Relaxed surfaces of Ti2C (Fd-3m)

Miller indices refer to the conventional cell with roughly a = 8.6 Å. A slab's termination, or an adsorbate's site, needn't be the most stable one. Unless it was free, the lattice is the bulk crystal's, which may come from another functional.

A (100) slab (8 C and 16 Ti atoms), relaxed in RPBE:
24
Lattice="6.1512 0 0 0 6.1512 0 0 0 21.3393" pbc="T T F"
C 3.091 0 7.333
C 6.136 0 7.333
Ti 1.538 1.431 7.52
Ti 1.538 4.72 7.52
Ti 4.613 1.408 7.559
Ti 4.613 4.744 7.559
Ti 0.068 0 9.537
Ti 3.008 0 9.537
C 1.538 1.525 9.606
Ti 0.093 3.076 9.617
Ti 2.983 3.076 9.617
C 1.538 4.626 9.606
Ti 1.538 1.631 11.722
C 3.088 3.076 11.733
C 6.138 3.076 11.733
Ti 1.538 4.521 11.722
Ti 4.613 1.606 11.802
Ti 4.613 4.546 11.802
Ti 3.206 0 13.781
Ti 6.021 0 13.781
Ti 3.182 3.076 13.819
Ti 6.045 3.076 13.819
C 4.613 1.523 14.007
C 4.613 4.629 14.007

A (100) slab with O added as an adsorbate (8 C, 1 O and 16 Ti atoms), relaxed in RPBE with the first 12 atoms held:
25
Lattice="6.1512 0 0 0 6.1512 0 0 0 21.3393" pbc="T T F"
C 3.091 0 6.083
C 6.136 0 6.083
Ti 1.538 1.431 6.27
Ti 4.613 1.408 6.309
Ti 1.538 4.72 6.27
Ti 4.613 4.744 6.309
Ti 0.068 0 8.287
Ti 3.008 0 8.287
C 1.538 1.525 8.356
Ti 0.093 3.076 8.367
Ti 2.983 3.076 8.367
C 1.538 4.626 8.356
Ti 1.538 1.637 10.454
C 3.089 3.073 10.484
C 6.138 3.073 10.484
Ti 1.538 4.518 10.49
Ti 4.613 4.55 10.532
Ti 4.613 1.613 10.568
Ti 3.177 6.101 12.545
Ti 6.05 6.101 12.545
Ti 3.162 3.122 12.561
Ti 6.065 3.122 12.561
C 4.613 4.623 12.745
O 1.538 4.679 12.736
C 4.613 1.521 12.755
